Relaxed crystal structures

KCr3O6 (P2/m), relaxed in r2SCAN+U:
{"group": "P2/m", "cell": {"a": 9.526, "b": 2.956, "c": 9.249, "beta": 100.72}, "sites": [["K", "2m", 0.6745, 0, 0.3278], ["Cr", "1e", 0.5, 0.5, 0], ["Cr", "2m", 0.7646, 0, -0.0125], ["Cr", "1c", 0, 0, 0.5], ["Cr", "2n", 0.9646, 0.5, 0.7638], ["O", "2n", 0.1755, 0.5, 0.1176], ["O", "2m", 0.4345, 0, 0.1107], ["O", "2n", 0.6961, 0.5, 0.0982], ["O", "2m", 0.9364, 0, 0.1289], ["O", "2n", 0.9074, 0.5, 0.3805], ["O", "2m", 0.8751, 0, 0.6408]]}

KCr3O6 (C2/m), relaxed in r2SCAN+U:
{"group": "C2/m", "cell": {"a": 13.287, "b": 2.955, "c": 14.087, "beta": 121.01}, "sites": [["K", "4i", 0.8928, 0, 0.2805], ["Cr", "4i", 0.0939, 0, 0.1891], ["Cr", "4i", 0.7007, 0, 0.398], ["Cr", "4i", 0.6605, 0, 0.0104], ["O", "4i", 0.9402, 0, 0.0639], ["O", "4i", 0.6355, 0, 0.1291], ["O", "4i", 0.2409, 0, 0.3296], ["O", "4i", 0.8435, 0, 0.541], ["O", "4i", 0.5547, 0, 0.2563], ["O", "4i", 0.2731, 0, 0.0825]]}

KCrTi2O6 (C2/m), relaxed in r2SCAN+U:
{"group": "C2/m", "cell": {"a": 13.51, "b": 2.997, "c": 14.725, "beta": 123}, "sites": [["K", "4i", 0.908, 0, 0.2935], ["Ti", "4i", 0.1091, 0, 0.2008], ["Cr", "4i", 0.7069, 0, 0.4034], ["Ti", "4i", 0.6599, 0, 0.0112], ["O", "4i", 0.9432, 0, 0.0604], ["O", "4i", 0.652, 0, 0.1389], ["O", "4i", 0.2515, 0, 0.3349], ["O", "4i", 0.8481, 0, 0.5492], ["O", "4i", 0.5583, 0, 0.2515], ["O", "4i", 0.2788, 0, 0.0822]]}

KCrTi2O6 (C2/m), relaxed in r2SCAN+U:
{"group": "C2/m", "cell": {"a": 13.793, "b": 2.991, "c": 14.843, "beta": 124.07}, "sites": [["K", "4i", 0.9028, 0, 0.2704], ["Ti", "4i", 0.091, 0, 0.1762], ["Ti", "4i", 0.7178, 0, 0.3983], ["Cr", "4i", 0.6723, 0, 0.0162], ["O", "4i", 0.9426, 0, 0.0618], ["O", "4i", 0.65, 0, 0.1397], ["O", "4i", 0.2629, 0, 0.3465], ["O", "4i", 0.8423, 0, 0.5518], ["O", "4i", 0.5687, 0, 0.2571], ["O", "4i", 0.2828, 0, 0.0871]]}

KCrTi2O6 (C2/m), relaxed in r2SCAN+U:
{"group": "C2/m", "cell": {"a": 13.568, "b": 2.994, "c": 14.453, "beta": 120.6}, "sites": [["K", "4i", 0.8868, 0, 0.2677], ["Cr", "4i", 0.0945, 0, 0.1908], ["Ti", "4i", 0.7015, 0, 0.3944], ["Ti", "4i", 0.6577, 0, 0.0115], ["O", "4i", 0.9404, 0, 0.0662], ["O", "4i", 0.6402, 0, 0.1332], ["O", "4i", 0.2474, 0, 0.3345], ["O", "4i", 0.8411, 0, 0.5422], ["O", "4i", 0.5586, 0, 0.2635], ["O", "4i", 0.2711, 0, 0.0808]]}

KCrTi2O6 (P2/m), relaxed in r2SCAN+U:
{"group": "P2/m", "cell": {"a": 9.741, "b": 2.997, "c": 9.551, "beta": 102.18}, "sites": [["K", "2m", 0.6808, 0, 0.3196], ["Cr", "1e", 0.5, 0.5, 0], ["Ti", "2m", 0.7589, 0, -0.0196], ["Cr", "1c", 0, 0, 0.5], ["Ti", "2n", 0.9643, 0.5, 0.7568], ["O", "2n", 0.1823, 0.5, 0.125], ["O", "2m", 0.4378, 0, 0.1113], ["O", "2n", 0.6989, 0.5, 0.0934], ["O", "2m", 0.9356, 0, 0.1313], ["O", "2n", 0.9091, 0.5, 0.3779], ["O", "2m", 0.8731, 0, 0.6382]]}

KCrSn2O6 (P2/m), relaxed in r2SCAN+U:
{"group": "P2/m", "cell": {"a": 10.066, "b": 3.14, "c": 9.862, "beta": 104.38}, "sites": [["K", "2m", 0.6873, 0, 0.3166], ["Cr", "1e", 0.5, 0.5, 0], ["Sn", "2m", 0.757, 0, -0.0217], ["Cr", "1c", 0, 0, 0.5], ["Sn", "2n", 0.958, 0.5, 0.7528], ["O", "2n", 0.1905, 0.5, 0.1347], ["O", "2m", 0.4512, 0, 0.1108], ["O", "2n", 0.6987, 0.5, 0.092], ["O", "2m", 0.9425, 0, 0.1264], ["O", "2n", 0.9118, 0.5, 0.3809], ["O", "2m", 0.8686, 0, 0.6242]]}

KCrSn2O6 (Pm), relaxed in r2SCAN+U:
{"group": "Pm", "cell": {"a": 9.837, "b": 3.156, "c": 10.245, "beta": 95.07}, "sites": [["K", "1a", 0.707, 0, 0.321], ["K", "1b", 0.655, 0.5, 0.72], ["Cr", "1b", 0.53, 0.5, 0.0174], ["Cr", "1a", 0.0146, 0, 0.516], ["Sn", "1a", 0.2668, 0, 1.0169], ["Sn", "1b", 0.0557, 0.5, 0.2641], ["Sn", "1a", 0.8001, 0, 0.0184], ["Sn", "1b", 1.0092, 0.5, 0.7732], ["O", "1b", 0.1907, 0.5, 0.1218], ["O", "1a", 0.9525, 0, 0.1637], ["O", "1b", 0.865, 0.5, 0.9098], ["O", "1a", 0.1023, 0, 0.8749], ["O", "1a", 0.4619, 0, 0.1139], ["O", "1b", 0.9194, 0.5, 0.4122], ["O", "1a", 0.6111, 0, 0.9153], ["O", "1b", 0.1048, 0.5, 0.6085], ["O", "1b", 0.7144, 0.5, 0.1177], ["O", "1a", 0.8957, 0, 0.6746], ["O", "1b", 0.3491, 0.5, 0.9206], ["O", "1a", 0.1382, 0, 0.3702]]}

KCrSn2O6 (P2/m), relaxed in r2SCAN+U:
{"group": "P2/m", "cell": {"a": 10.072, "b": 3.139, "c": 9.993, "beta": 98.38}, "sites": [["K", "2m", 0.6817, 0, 0.3024], ["Sn", "1e", 0.5, 0.5, 0], ["Cr", "2m", 0.7621, 0, -0.0067], ["Sn", "1c", 0, 0, 0.5], ["Sn", "2n", 0.9673, 0.5, 0.78], ["O", "2n", 0.1759, 0.5, 0.1034], ["O", "2m", 0.4307, 0, 0.1098], ["O", "2n", 0.6926, 0.5, 0.097], ["O", "2m", 0.9236, 0, 0.1344], ["O", "2n", 0.9012, 0.5, 0.3883], ["O", "2m", 0.8826, 0, 0.6517]]}

KCrZr2O6 (P2/m), relaxed in r2SCAN+U:
{"group": "P2/m", "cell": {"a": 10.171, "b": 3.197, "c": 10.027, "beta": 105.41}, "sites": [["K", "2m", 0.6925, 0, 0.3091], ["Cr", "1e", 0.5, 0.5, 0], ["Zr", "2m", 0.7533, 0, -0.029], ["Cr", "1c", 0, 0, 0.5], ["Zr", "2n", 0.9583, 0.5, 0.7486], ["O", "2n", 0.1943, 0.5, 0.1409], ["O", "2m", 0.4555, 0, 0.1094], ["O", "2n", 0.6986, 0.5, 0.0853], ["O", "2m", 0.9387, 0, 0.1302], ["O", "2n", 0.9125, 0.5, 0.3821], ["O", "2m", 0.8712, 0, 0.6201]]}
